Relaxed point defects in Zn3BeS4 (R3m)

Each is one defect in a periodic cell, named by the atoms that it adds and removes. Nearby atoms may have rearranged, and its site needn't be the most stable one. Unless it was free, the lattice is the bulk crystal's, which may come from another functional.

One interstitial H atom (Be7HS28Zn21, charge +1), loosely relaxed in r2SCAN:
57
Lattice="-9.3054 3.2235 0 -1.8611 9.6705 0 0 -4.298 -12.1981" pbc="T T T"
S -1.86 -3.229 -11.393
S -7.446 0 -11.388
S -3.727 -0.024 -11.416
S -9.299 3.204 -11.417
S -5.581 3.225 -11.389
S -7.439 6.442 -11.384
S -1.86 3.212 -11.345
Be -3.787 -0.124 -9.352
Be -9.248 3.09 -9.353
Be -1.856 3.762 -9.392
Be -7.411 0.025 -9.302
Be -5.598 3.206 -9.318
Be -7.44 6.395 -9.311
Be -3.745 6.465 -9.31
S -1.861 0.737 -8.654
S -9.278 1.026 -8.678
S -5.562 1.074 -8.697
S -7.45 4.265 -8.699
S -3.73 4.361 -8.661
S -5.623 7.472 -8.674
S -9.287 7.576 -8.654
H -1.853 -0.112 -7.62
Zn -5.6 1.061 -6.38
Zn -7.422 4.276 -6.382
Zn -9.274 1.07 -6.348
Zn -3.711 4.339 -6.327
Zn -5.611 7.508 -6.34
Zn -9.314 7.563 -6.317
Zn -1.868 1.131 -5.843
S -1.858 -1.114 -5.46
S -7.436 2.155 -5.507
S -3.787 2.19 -5.476
S -9.239 5.404 -5.482
S -5.587 5.371 -5.502
S -1.862 5.387 -5.472
S -7.436 8.612 -5.495
Zn -7.448 2.133 -3.188
Zn -5.582 5.369 -3.185
Zn -7.455 8.604 -3.172
Zn -3.761 2.162 -3.135
Zn -9.276 5.385 -3.137
Zn -1.856 5.37 -3.149
Zn -3.722 8.562 -3.114
S -1.862 3.21 -2.352
S -9.299 3.22 -2.343
S -5.615 3.232 -2.332
S -3.72 6.422 -2.311
S -7.42 6.459 -2.336
S -9.308 9.671 -2.316
S -5.581 9.671 -2.341
Zn -9.303 3.228 -0.037
Zn -5.603 3.214 -0.027
Zn -1.86 3.206 -0.041
Zn -7.432 6.437 -0.033
Zn -3.739 6.435 0
Zn -9.286 9.663 -0.004
Zn -5.587 9.668 -0.023

One interstitial H atom (Be7HS28Zn21, charge -1), loosely relaxed in r2SCAN:
57
Lattice="-9.3054 3.2235 0 -1.8611 9.6705 0 0 -4.298 -12.1981" pbc="T T T"
Zn -5.581 -1.031 -12.155
Zn -1.838 -1.044 -12.188
Zn -9.322 5.403 -12.158
S -1.871 -3.209 -11.454
S -7.452 0.029 -11.368
S -3.699 0.024 -11.361
S -5.589 3.21 -11.39
S -9.29 3.258 -11.364
S -1.88 3.255 -11.366
S -7.426 6.468 -11.432
H -5.565 5.454 -9.916
Be -6.726 6.095 -9.499
Be -4.385 6.096 -9.496
Be -3.693 0.068 -9.262
Be -5.596 3.135 -9.251
Be -7.541 0.038 -9.236
Be -9.259 3.224 -9.248
Be -1.873 3.314 -9.244
S -5.566 1.052 -8.658
S -1.842 1.133 -8.661
S -9.489 7.662 -8.655
S -9.204 1.213 -8.649
S -7.409 4.233 -8.629
S -3.772 4.192 -8.625
S -5.559 7.648 -8.587
Zn -9.276 1.118 -6.387
Zn -1.856 1.115 -6.351
Zn -9.361 7.58 -6.404
Zn -5.593 1.103 -6.341
Zn -7.454 4.314 -6.322
Zn -3.72 4.319 -6.321
Zn -5.59 7.557 -6.28
S -1.84 -1.034 -5.498
S -3.726 2.168 -5.474
S -9.304 5.427 -5.503
S -5.586 5.394 -5.467
S -1.887 5.43 -5.464
S -7.48 8.62 -5.493
S -7.429 2.182 -5.439
Zn -3.726 2.19 -3.166
Zn -9.324 5.407 -3.192
Zn -1.868 5.413 -3.165
Zn -7.48 8.618 -3.188
Zn -3.701 8.62 -3.196
Zn -7.441 2.173 -3.136
Zn -5.586 5.399 -3.15
S -5.585 9.683 -2.409
S -9.305 3.263 -2.327
S -5.58 3.257 -2.293
S -1.863 3.261 -2.32
S -7.459 6.472 -2.334
S -3.724 6.484 -2.319
S -9.314 9.695 -2.293
Zn -5.59 9.656 -0.108
Zn -9.297 3.246 0
Zn -7.454 6.454 -0.01
Zn -3.721 6.463 -0.003

One interstitial H atom (Be7HS28Zn21, atomic moments summing to 0.6 μB), relaxed in r2SCAN:
57
Lattice="-9.3054 3.2235 0 -1.8611 9.6705 0 0 -4.298 -12.1981" pbc="T T T"
Zn -5.552 -1.084 -12.196
Zn -1.84 -1.082 -12.196
Zn -3.694 2.111 -12.193
S -1.826 -3.238 -11.384
S -7.421 -0.012 -11.379
S -9.268 3.205 -11.379
S -5.548 3.208 -11.376
S -1.83 3.203 -11.381
S -7.407 6.428 -11.381
S -3.695 -0.024 -11.323
Be -7.443 -0.01 -9.29
Be -9.245 3.201 -9.291
Be -5.563 3.22 -9.288
Be -1.811 3.235 -9.291
Be -7.43 6.412 -9.293
Be -3.691 6.404 -9.294
Be -3.713 -0.029 -9.199
S -9.287 1.058 -8.662
S -5.617 1.093 -8.677
S -1.746 1.106 -8.67
S -7.412 4.283 -8.664
S -3.682 4.277 -8.666
S -5.559 7.429 -8.671
S -9.272 7.519 -8.661
H -3.56 0.038 -7.584
Zn -9.269 1.058 -6.33
Zn -5.563 1.061 -6.345
Zn -1.823 1.06 -6.328
Zn -7.408 4.281 -6.33
Zn -3.696 4.273 -6.335
Zn -9.28 7.501 -6.328
Zn -5.547 7.487 -6.338
S -1.826 -1.096 -5.487
S -7.414 2.141 -5.479
S -3.697 2.129 -5.486
S -5.545 5.341 -5.475
S -9.263 5.356 -5.481
S -1.836 5.355 -5.488
S -7.408 8.577 -5.503
Zn -7.419 2.128 -3.165
Zn -3.698 2.133 -3.168
Zn -5.555 5.349 -3.161
Zn -9.279 5.36 -3.163
Zn -1.838 5.352 -3.168
Zn -7.41 8.574 -3.184
Zn -3.695 8.571 -3.165
S -9.278 3.208 -2.327
S -5.558 3.203 -2.319
S -1.835 3.205 -2.318
S -7.413 6.432 -2.326
S -3.693 6.425 -2.315
S -9.272 9.644 -2.329
S -5.551 9.654 -2.331
Zn -7.409 6.433 -0.01
Zn -5.548 9.649 -0.012
Zn -9.271 9.651 -0.009
Zn -11.139 12.872 -0.013

One interstitial Cl atom (Be7ClS28Zn21, charge -1), loosely relaxed in r2SCAN:
57
Lattice="-9.3054 3.2235 0 -1.8611 9.6705 0 0 -4.298 -12.1981" pbc="T T T"
Zn -0.013 -4.247 -12.19
Zn -5.606 -0.949 -12.148
Zn -9.317 5.426 -12.129
Zn -5.676 5.398 -12.15
S -1.927 -3.242 -11.398
S -3.662 0.04 -11.385
S -9.333 3.245 -11.406
S -5.573 3.225 -11.392
S -7.504 0.099 -11.348
S -1.874 3.281 -11.345
S -7.486 6.58 -11.324
Be -3.38 0.027 -9.262
Be -5.492 2.796 -9.313
Be -9.36 2.92 -9.316
Be -1.85 3.325 -9.255
Be -3.984 6.283 -9.294
Be -7.792 0.413 -9.239
Be -7.542 7.033 -9.23
S -1.624 1.132 -8.652
S -7.453 2.425 -8.727
S -5.551 7.649 -8.684
S -0.498 -2.338 -8.636
S -5.057 0.894 -8.604
S -3.825 4.205 -8.649
S -9.445 7.871 -8.646
Cl -7.542 5.272 -8.348
Zn -0.072 -2.115 -6.354
Zn -5.528 1.098 -6.382
Zn -9.329 7.603 -6.353
Zn -5.599 7.578 -6.362
Zn -1.86 1.128 -6.346
Zn -3.725 4.309 -6.335
Zn -7.453 4.345 -6.143
S -1.894 -1.002 -5.45
S -7.449 2.144 -5.463
S -5.551 5.43 -5.451
S -7.456 8.628 -5.464
S -3.715 2.189 -5.43
S -1.884 5.42 -5.449
S -9.332 5.451 -5.445
Zn -7.455 2.175 -3.154
Zn -7.475 8.643 -3.162
Zn -3.76 2.192 -3.127
Zn -9.333 5.425 -3.141
Zn -5.581 5.424 -3.14
Zn -1.862 5.419 -3.14
Zn -3.756 8.667 -3.135
S -9.316 3.274 -2.315
S -5.611 3.287 -2.286
S -1.885 3.26 -2.318
S -7.456 6.495 -2.335
S -3.718 6.507 -2.319
S -9.316 9.712 -2.268
S -5.627 9.713 -2.284
Zn -1.87 3.214 -0.019
Zn -7.456 6.504 -0.017
Zn -3.708 6.479 -0.009

One interstitial Cl atom (Be7ClS28Zn21, charge +1), relaxed in r2SCAN:
57
Lattice="-9.3054 3.2235 0 -1.8611 9.6705 0 0 -4.298 -12.1981" pbc="T T T"
Zn -1.801 -1.103 -12.194
Zn -3.652 2.14 -12.171
Zn -9.241 5.363 -12.145
S -1.788 -3.246 -11.368
S -7.377 0.001 -11.379
S -3.648 -0.015 -11.366
S -9.249 3.211 -11.358
S -5.518 3.199 -11.373
S -7.297 6.412 -11.437
S -1.797 3.238 -11.322
Be -6.876 6.199 -9.466
Be -3.642 -0.014 -9.298
Be -7.408 0.211 -9.326
Be -5.507 3.105 -9.297
Be -9.275 3.231 -9.294
Be -2.108 3.266 -9.279
Be -3.646 6.444 -9.292
S -5.514 1.03 -8.651
S -5.413 7.501 -8.662
S -9.281 1.099 -8.634
S -1.852 1.101 -8.649
S -7.302 4.09 -8.644
S -3.82 4.299 -8.622
Cl -8.605 6.414 -8.438
S -9.91 8.024 -8.413
Zn -9.321 1.102 -6.287
Zn -5.583 1.075 -6.317
Zn -1.887 1.089 -6.321
Zn -7.44 4.264 -6.274
Zn -3.768 4.284 -6.277
Zn -5.586 7.485 -6.32
Zn -9.435 7.602 -5.901
S -1.885 -1.055 -5.497
S -7.443 2.124 -5.452
S -3.734 2.149 -5.461
S -5.611 5.369 -5.451
S -7.44 8.593 -5.476
S -9.322 5.358 -5.444
S -2.003 5.449 -5.323
Zn -3.676 8.582 -3.184
Zn -7.423 2.133 -3.128
Zn -3.709 2.162 -3.137
Zn -9.3 5.347 -3.122
Zn -5.582 5.377 -3.127
Zn -7.413 8.599 -3.133
Zn -1.884 5.4 -3.009
S -5.527 9.665 -2.365
S -9.277 3.206 -2.306
S -5.569 3.228 -2.307
S -1.842 3.217 -2.296
S -7.441 6.449 -2.315
S -3.743 6.471 -2.262
S -9.274 9.663 -2.267
Zn -5.456 9.614 -0.08
Zn -9.242 3.219 -0.004
Zn -5.506 3.23 -0.002
Zn -7.384 6.447 -0.016

One interstitial Cl atom (Be7ClS28Zn21, atomic moments summing to 0.7 μB), relaxed in r2SCAN:
57
Lattice="-9.3054 3.2235 0 -1.8611 9.6705 0 0 -4.298 -12.1981" pbc="T T T"
Zn -1.842 -1.018 -12.19
Zn -5.551 -1.035 -12.11
S -1.819 -3.178 -11.377
S -7.417 0.066 -11.373
S -3.689 0.125 -11.381
S -9.276 3.257 -11.391
S -5.552 3.317 -11.398
S -1.798 3.31 -11.405
S -7.402 6.468 -11.342
Be -3.691 0.682 -9.39
Be -7.425 0.11 -9.295
Be -9.334 3.213 -9.311
Be -1.669 3.341 -9.308
Be -5.651 3.353 -9.313
Be -3.601 6.24 -9.296
Be -7.479 6.277 -9.265
S -9.331 1.067 -8.658
S -1.699 1.321 -8.714
S -5.682 1.379 -8.711
S -3.571 4.196 -8.668
S -9.175 7.624 -8.65
S -7.55 4.216 -8.648
S -5.524 6.464 -8.432
Cl -3.81 -0.784 -8.144
Zn -5.552 1.04 -6.374
Zn -1.835 1.047 -6.386
Zn -9.286 1.024 -6.329
Zn -7.44 4.216 -6.305
Zn -3.655 4.22 -6.333
Zn -9.265 7.497 -6.323
Zn -5.546 7.3 -6.055
S -1.825 -1.109 -5.493
S -7.42 2.075 -5.461
S -3.69 2.076 -5.489
S -9.277 5.34 -5.491
S -1.828 5.333 -5.476
S -7.408 8.549 -5.439
S -5.543 5.149 -5.342
Zn -3.7 2.14 -3.173
Zn -9.277 5.388 -3.174
Zn -1.841 5.362 -3.159
Zn -3.67 8.604 -3.188
Zn -7.404 2.138 -3.143
Zn -7.412 8.589 -3.134
Zn -5.552 5.297 -3.046
S -9.263 3.241 -2.348
S -1.842 3.216 -2.315
S -7.409 6.436 -2.311
S -3.692 6.464 -2.338
S -9.281 9.655 -2.315
S -5.53 9.668 -2.337
S -5.546 3.165 -2.23
Zn -9.265 3.295 -0.047
Zn -7.401 6.503 -0.006
Zn -3.678 6.559 -0.042
Zn -9.27 9.714 -0.009
Zn -5.542 9.745 -0.031

One interstitial Ag atom (AgBe7S28Zn21, charge +1), loosely relaxed in r2SCAN:
57
Lattice="-9.3054 3.2235 0 -1.8611 9.6705 0 0 -4.298 -12.1981" pbc="T T T"
Zn -5.531 5.36 -12.181
Zn -9.273 5.373 -12.129
S -1.833 -3.208 -11.364
S -7.416 0.004 -11.372
S -3.683 0.014 -11.386
S -5.548 3.206 -11.382
S -1.874 3.237 -11.363
S -9.226 3.169 -11.343
S -7.38 6.493 -11.34
Be -8.795 2.741 -9.376
Be -7.317 7.053 -9.372
Be -7.388 0.038 -9.293
Be -3.752 0.04 -9.3
Be -5.49 3.116 -9.303
Be -2.274 3.182 -9.338
Be -3.717 6.444 -9.302
Ag -9.2 5.234 -9.09
S -5.547 1.038 -8.656
S -9.276 0.919 -8.601
S -2.182 1.265 -8.551
S -3.806 4.375 -8.625
S -5.478 7.626 -8.629
S -9.146 7.697 -8.577
S -7.294 3.864 -8.512
Zn -9.282 1.055 -6.25
Zn -5.57 1.07 -6.318
Zn -3.714 4.294 -6.277
Zn -5.565 7.547 -6.281
Zn -1.915 1.126 -6.249
Zn -7.419 4.184 -6.197
Zn -9.23 7.553 -6.245
S -1.832 -1.046 -5.487
S -1.832 5.342 -5.456
S -9.278 5.362 -5.52
S -5.582 5.382 -5.503
S -7.421 2.063 -5.37
S -3.762 2.174 -5.409
S -7.39 8.622 -5.418
Zn -9.28 5.358 -3.188
Zn -5.56 5.374 -3.192
Zn -3.706 8.604 -3.163
Zn -7.428 2.103 -3.064
Zn -3.707 2.161 -3.104
Zn -1.833 5.349 -3.136
Zn -7.409 8.611 -3.107
S -7.418 6.437 -2.357
S -3.698 6.446 -2.356
S -9.289 3.224 -2.308
S -5.573 3.241 -2.318
S -1.815 3.205 -2.303
S -5.546 9.68 -2.285
S -9.286 9.629 -2.232
Zn -7.374 6.415 -0.076
Zn -3.712 6.438 -0.068
Zn -9.289 3.246 -0.006
Zn -1.828 3.224 -0.001
Zn -5.548 3.273 -0.038

One interstitial Ag atom (AgBe7S28Zn21, charge +3), relaxed in r2SCAN:
57
Lattice="-9.3054 3.2235 0 -1.8611 9.6705 0 0 -4.298 -12.1981" pbc="T T T"
Zn -3.763 2.167 -12.188
Zn -5.586 5.33 -12.193
Zn -5.59 -1.109 -12.143
Zn -7.474 2.134 -12.144
Zn -9.358 5.358 -12.147
Zn -11.149 8.596 -12.147
S -1.877 -3.243 -11.404
S -3.734 0.002 -11.408
S -9.337 3.208 -11.365
S -1.908 3.222 -11.359
S -7.465 6.396 -11.386
S -7.437 -0.013 -11.347
S -5.616 3.203 -11.341
Be -7.443 -0.011 -9.258
Be -3.728 0.049 -9.311
Be -9.321 3.214 -9.272
Be -1.87 3.221 -9.264
Be -7.471 6.41 -9.295
Be -3.697 6.428 -9.31
Be -5.592 3.235 -9.248
S -5.589 7.52 -8.787
S -9.311 1.063 -8.679
S -5.583 1.068 -8.672
S -1.876 1.078 -8.68
S -7.459 4.289 -8.664
S -3.735 4.308 -8.671
S -9.305 7.506 -8.676
Zn -5.543 7.56 -6.578
Zn -9.254 1.073 -6.379
Zn -5.564 1.121 -6.377
Zn -1.865 1.116 -6.384
Zn -7.467 4.312 -6.367
Zn -3.668 4.307 -6.378
Zn -9.303 7.489 -6.379
S -1.809 -1.043 -5.531
S -7.426 2.161 -5.488
S -3.726 2.169 -5.5
S -5.576 5.333 -5.486
S -9.313 5.367 -5.487
S -1.837 5.378 -5.507
S -7.471 8.618 -5.494
Ag -5.622 7.491 -4.011
Zn -7.472 2.127 -3.201
Zn -3.702 2.114 -3.21
Zn -1.939 5.326 -3.222
Zn -9.335 5.413 -3.193
Zn -3.533 8.693 -3.12
Zn -5.654 5.111 -3.042
Zn -7.687 8.679 -3.048
S -5.592 3.041 -2.259
S -1.898 3.204 -2.323
S -9.232 3.296 -2.267
S -7.491 6.428 -2.269
S -3.78 6.421 -2.324
S -5.613 9.634 -2.329
S -9.494 9.697 -2.266
Zn -1.872 3.209 -0.011

One interstitial Ag atom (AgBe7S28Zn21, charge -1), loosely relaxed in r2SCAN:
57
Lattice="-9.3054 3.2235 0 -1.8611 9.6705 0 0 -4.298 -12.1981" pbc="T T T"
Zn -9.255 5.417 -12
S -1.783 -3.238 -11.436
S -7.409 0.006 -11.378
S -3.671 0.084 -11.437
S -5.595 3.221 -11.363
S -1.874 3.264 -11.355
S -9.295 3.218 -11.346
S -7.305 6.526 -11.244
Be -7.504 0.015 -9.27
Be -3.561 0.173 -9.35
Be -9.348 3.056 -9.264
Be -5.651 3.054 -9.257
Be -2.065 3.348 -9.254
Be -3.566 6.431 -9.348
Be -6.654 6.923 -9.3
S -3.143 -1.802 -8.771
S -5.526 0.937 -8.665
S -1.841 1.225 -8.661
S -3.924 4.316 -8.653
S -9.307 1.007 -8.642
S -9.844 7.773 -8.567
S -7.518 3.647 -8.53
Ag -8.154 6.001 -8.036
Zn -6.257 7.102 -6.823
Zn -0.128 -2.151 -6.288
Zn -5.603 1.016 -6.328
Zn -1.915 0.998 -6.323
Zn -3.777 4.283 -6.322
Zn -7.417 4.115 -6.2
Zn -9.417 7.616 -6.245
S -2.024 -1.134 -5.546
S -3.762 2.134 -5.486
S -9.341 5.334 -5.501
S -7.486 1.985 -5.384
S -5.61 5.312 -5.419
S -1.972 5.382 -5.368
S -7.479 8.575 -5.424
Zn -3.736 8.62 -3.286
Zn -3.722 2.148 -3.179
Zn -9.301 5.359 -3.186
Zn -7.433 2.078 -3.095
Zn -5.583 5.381 -3.133
Zn -1.863 5.402 -3.064
Zn -7.447 8.613 -3.128
S -9.304 3.206 -2.361
S -5.579 3.217 -2.308
S -1.849 3.214 -2.324
S -7.46 6.446 -2.311
S -3.738 6.501 -2.323
S -5.569 9.679 -2.309
S -9.284 9.645 -2.154
Zn -9.239 3.219 -0.063
Zn -1.835 3.231 -0.012
Zn -5.525 3.264 -0.001
Zn -7.445 6.446 -0.004
Zn -3.721 6.524 -0.041
Zn -5.535 9.669 -0.002

One interstitial Ag atom (AgBe7S28Zn21, atomic moments summing to 0.6 μB), relaxed in r2SCAN:
57
Lattice="-9.3054 3.2235 0 -1.8611 9.6705 0 0 -4.298 -12.1981" pbc="T T T"
Zn -9.309 -1.042 -12.195
Zn -9.335 5.364 -12.178
Zn -5.563 -1.076 -12.131
Zn -1.876 -1.065 -12.13
S -1.924 -3.25 -11.369
S -7.422 0.012 -11.37
S -3.717 0.09 -11.37
S -9.269 3.198 -11.362
S -5.579 3.228 -11.358
S -1.873 3.274 -11.379
S -7.468 6.42 -11.365
Be -4.228 6.16 -9.361
Be -7.267 -0.04 -9.286
Be -3.619 0.531 -9.346
Be -8.936 2.964 -9.33
Be -5.582 3.198 -9.259
Be -1.874 3.455 -9.284
Be -7.611 6.298 -9.275
Ag -1.897 -1.137 -8.89
S -9.304 7.558 -8.658
S -5.509 1.117 -8.63
S -1.917 1.485 -8.588
S -7.433 4.214 -8.634
S -3.766 4.295 -8.623
S -8.938 1.023 -8.538
S -5.86 7.132 -8.522
Zn -5.57 1.095 -6.292
Zn -1.89 1.156 -6.311
Zn -7.447 4.279 -6.294
Zn -3.729 4.304 -6.283
Zn -5.628 7.446 -6.25
Zn -9.306 7.524 -6.332
Zn -9.232 1.073 -6.248
S -1.865 -1.056 -5.561
S -9.294 5.381 -5.465
S -1.856 5.36 -5.452
S -7.453 8.61 -5.474
S -7.405 2.163 -5.383
S -3.737 2.171 -5.408
S -5.585 5.319 -5.396
Zn -7.463 8.593 -3.162
Zn -3.716 8.613 -3.228
Zn -7.438 2.16 -3.072
Zn -3.713 2.162 -3.106
Zn -5.574 5.339 -3.098
Zn -9.308 5.383 -3.148
Zn -1.855 5.357 -3.136
S -3.711 6.477 -2.359
S -5.581 9.657 -2.353
S -9.323 3.242 -2.312
S -1.847 3.223 -2.263
S -7.435 6.444 -2.321
S -9.31 9.66 -2.29
S -5.568 3.211 -2.241
Zn -3.722 6.511 -0.062
Zn -5.633 9.643 -0.053
Zn -7.415 6.445 -0.025

One interstitial Ag atom (AgBe7S28Zn21, charge +2, atomic moments summing to 0.8 μB), relaxed in r2SCAN:
57
Lattice="-9.3054 3.2235 0 -1.8611 9.6705 0 0 -4.298 -12.1981" pbc="T T T"
Zn -3.75 2.155 -12.179
Zn -5.587 5.345 -12.181
Zn -5.597 -1.104 -12.144
Zn -7.466 2.14 -12.144
Zn -9.351 5.359 -12.146
Zn -11.151 8.594 -12.146
S -1.868 -3.236 -11.399
S -7.438 -0.007 -11.351
S -3.733 -0.003 -11.401
S -9.333 3.209 -11.368
S -5.603 3.21 -11.353
S -1.897 3.223 -11.359
S -7.463 6.407 -11.383
Be -7.445 -0.009 -9.265
Be -3.732 0.036 -9.311
Be -9.322 3.211 -9.278
Be -5.595 3.226 -9.264
Be -1.876 3.219 -9.269
Be -7.479 6.411 -9.298
Be -3.704 6.427 -9.311
S -5.592 7.517 -8.777
S -9.312 1.063 -8.68
S -5.583 1.071 -8.673
S -1.876 1.074 -8.683
S -7.459 4.289 -8.672
S -3.735 4.303 -8.676
S -9.311 7.509 -8.68
Zn -5.565 7.548 -6.562
Zn -9.264 1.059 -6.377
Zn -5.582 1.115 -6.373
Zn -1.866 1.112 -6.383
Zn -7.472 4.296 -6.37
Zn -3.685 4.291 -6.378
Zn -9.319 7.496 -6.379
S -1.812 -1.047 -5.529
S -7.44 2.156 -5.488
S -3.729 2.154 -5.5
S -5.583 5.326 -5.504
S -9.309 5.37 -5.493
S -1.852 5.37 -5.5
S -7.486 8.621 -5.501
Ag -5.619 7.498 -4.009
Zn -7.469 2.138 -3.197
Zn -3.7 2.115 -3.206
Zn -1.926 5.324 -3.206
Zn -9.333 5.41 -3.194
Zn -5.64 5.128 -3.059
Zn -7.667 8.692 -3.052
Zn -3.539 8.684 -3.11
S -5.585 3.062 -2.266
S -1.889 3.204 -2.323
S -9.232 3.296 -2.27
S -7.485 6.434 -2.274
S -3.76 6.42 -2.312
S -5.597 9.649 -2.315
S -9.473 9.704 -2.268
Zn -1.874 3.21 -0.008

One interstitial F atom (Be7FS28Zn21, charge -1), loosely relaxed in r2SCAN:
57
Lattice="-9.3054 3.2235 0 -1.8611 9.6705 0 0 -4.298 -12.1981" pbc="T T T"
Zn -5.574 -1.12 -12.136
Zn -9.274 5.394 -12.13
Zn -5.615 5.387 -12.138
S -1.841 -3.229 -11.389
S -7.441 0.017 -11.394
S -3.709 0.013 -11.391
S -9.316 3.211 -11.394
S -5.572 3.207 -11.393
S -1.878 3.227 -11.388
S -7.435 6.443 -11.205
Be -7.5 0.016 -9.295
Be -3.621 0.032 -9.289
Be -5.615 3.118 -9.291
Be -9.285 3.166 -9.296
Be -1.932 3.301 -9.286
Be -3.682 6.49 -9.29
Be -7.446 6.456 -8.962
S -5.548 1.02 -8.665
S -9.305 1.075 -8.657
S -1.824 1.138 -8.668
S -7.442 4.037 -8.702
S -3.784 4.303 -8.661
S -9.522 7.658 -8.703
S -5.361 7.657 -8.7
F -7.445 6.445 -7.436
Zn -7.449 4.315 -6.38
Zn -9.286 7.518 -6.379
Zn -5.612 7.506 -6.375
Zn -9.309 1.074 -6.319
Zn -5.592 1.083 -6.335
Zn -1.865 1.063 -6.34
Zn -3.716 4.305 -6.33
S -1.871 -1.078 -5.477
S -3.724 2.15 -5.482
S -7.447 2.154 -5.462
S -9.33 5.36 -5.471
S -5.563 5.351 -5.452
S -1.851 5.375 -5.469
S -7.444 8.629 -5.446
Zn -7.436 2.132 -3.154
Zn -3.73 2.146 -3.168
Zn -9.312 5.363 -3.178
Zn -5.58 5.352 -3.154
Zn -1.853 5.378 -3.163
Zn -3.733 8.608 -3.168
Zn -7.443 8.615 -3.147
S -9.301 3.219 -2.326
S -5.582 3.21 -2.277
S -1.862 3.221 -2.33
S -7.446 6.447 -2.332
S -3.719 6.454 -2.335
S -9.304 9.668 -2.267
S -5.58 9.681 -2.278
Zn -9.295 3.22 -0.016
Zn -1.869 3.212 -0.018
Zn -3.719 6.446 -0.032
Zn -7.443 6.455 -0.018

One interstitial F atom (Be7FS28Zn21, charge +1), loosely relaxed in r2SCAN:
57
Lattice="-9.3054 3.2235 0 -1.8611 9.6705 0 0 -4.298 -12.1981" pbc="T T T"
Zn -9.327 5.383 -12.159
Zn -1.853 -1.072 -12.139
S -7.424 0.026 -11.473
S -1.845 -3.243 -11.353
S -3.72 0.034 -11.383
S -5.629 3.248 -11.375
S -1.897 3.268 -11.376
S -9.321 3.257 -11.308
S -7.434 6.497 -11.347
Be -7.252 0.092 -9.463
Be -6.835 6.242 -9.433
Be -3.689 0.102 -9.324
Be -5.691 3.199 -9.301
Be -2.177 3.283 -9.311
Be -3.733 6.221 -9.291
Be -9.416 3.558 -9.226
S -5.584 1.079 -8.671
S -1.994 1.295 -8.672
S -7.415 4.425 -8.654
S -5.41 7.536 -8.653
S -3.937 4.221 -8.615
S -9.941 7.864 -8.48
S -10.927 9.735 -8.461
F -9.548 2.357 -8.366
Zn -1.915 1.084 -6.355
Zn -5.636 1.06 -6.324
Zn -3.807 4.25 -6.253
Zn -7.474 4.321 -6.322
Zn -5.608 7.486 -6.313
Zn -1.885 7.43 -6.178
Zn -9.446 7.545 -6.137
S -1.889 -1.073 -5.524
S -3.776 2.104 -5.457
S -7.485 2.154 -5.519
S -9.353 5.361 -5.51
S -7.493 8.574 -5.524
S -5.634 5.369 -5.444
S -1.991 5.32 -5.287
Zn -7.472 2.145 -3.189
Zn -9.345 5.38 -3.18
Zn -7.483 8.607 -3.185
Zn -3.741 8.592 -3.193
Zn -3.743 2.145 -3.139
Zn -5.628 5.384 -3.126
Zn -1.903 5.355 -2.988
S -9.326 3.23 -2.363
S -5.613 3.222 -2.347
S -1.882 3.185 -2.252
S -7.497 6.468 -2.337
S -3.776 6.47 -2.294
S -9.316 9.69 -2.281
S -5.604 9.657 -2.347
Zn -0.005 0.008 -0.063
Zn -5.542 3.254 -0.056
Zn -5.584 9.68 -0.051
Zn -7.489 6.508 -0.034
Zn -3.76 6.49 -0.004

One interstitial F atom (Be7FS28Zn21, atomic moments summing to 0.7 μB), loosely relaxed in r2SCAN:
57
Lattice="-9.3054 3.2235 0 -1.8611 9.6705 0 0 -4.298 -12.1981" pbc="T T T"
Zn -7.507 2.181 -12.157
Zn -9.329 5.381 -12.189
Zn -1.883 -1.048 -12.13
S -1.886 -3.222 -11.373
S -7.467 0.007 -11.393
S -3.762 0.038 -11.38
S -5.624 3.239 -11.373
S -1.895 3.258 -11.39
S -7.452 6.486 -11.399
S -9.34 3.261 -11.269
Be -7.39 -0.162 -9.315
Be -3.765 0.088 -9.296
Be -5.651 3.229 -9.291
Be -1.965 3.287 -9.302
Be -3.823 6.304 -9.299
Be -7.355 6.523 -9.307
Be -9.342 3.663 -9.18
S -5.657 1.071 -8.663
S -2.013 1.292 -8.677
S -7.362 4.495 -8.673
S -9.284 7.455 -8.659
S -5.554 7.602 -8.667
S -3.828 4.246 -8.64
S -0.012 -2.955 -8.505
F -9.397 2.578 -8.168
Zn -1.9 1.08 -6.363
Zn -7.467 4.297 -6.358
Zn -5.625 1.043 -6.331
Zn -3.769 4.255 -6.29
Zn -9.339 7.48 -6.32
Zn -5.613 7.51 -6.338
Zn -1.894 7.414 -6.238
S -1.881 -1.085 -5.516
S -7.483 2.134 -5.516
S -3.77 2.11 -5.457
S -9.332 5.334 -5.483
S -5.612 5.369 -5.47
S -7.481 8.569 -5.481
S -1.894 5.266 -5.38
Zn -7.482 2.142 -3.193
Zn -9.332 5.367 -3.16
Zn -5.634 5.383 -3.153
Zn -7.476 8.586 -3.158
Zn -3.749 8.584 -3.196
Zn -3.748 2.136 -3.139
Zn -1.89 5.328 -3.072
S -5.621 3.224 -2.35
S -9.336 3.216 -2.342
S -1.881 3.181 -2.254
S -3.76 6.447 -2.322
S -7.489 6.45 -2.286
S -9.327 9.672 -2.309
S -5.601 9.651 -2.328
Zn -0.026 0.016 -0.035
Zn -5.604 3.25 -0.046
Zn -3.762 6.484 -0.012
Zn -5.609 9.681 -0.018
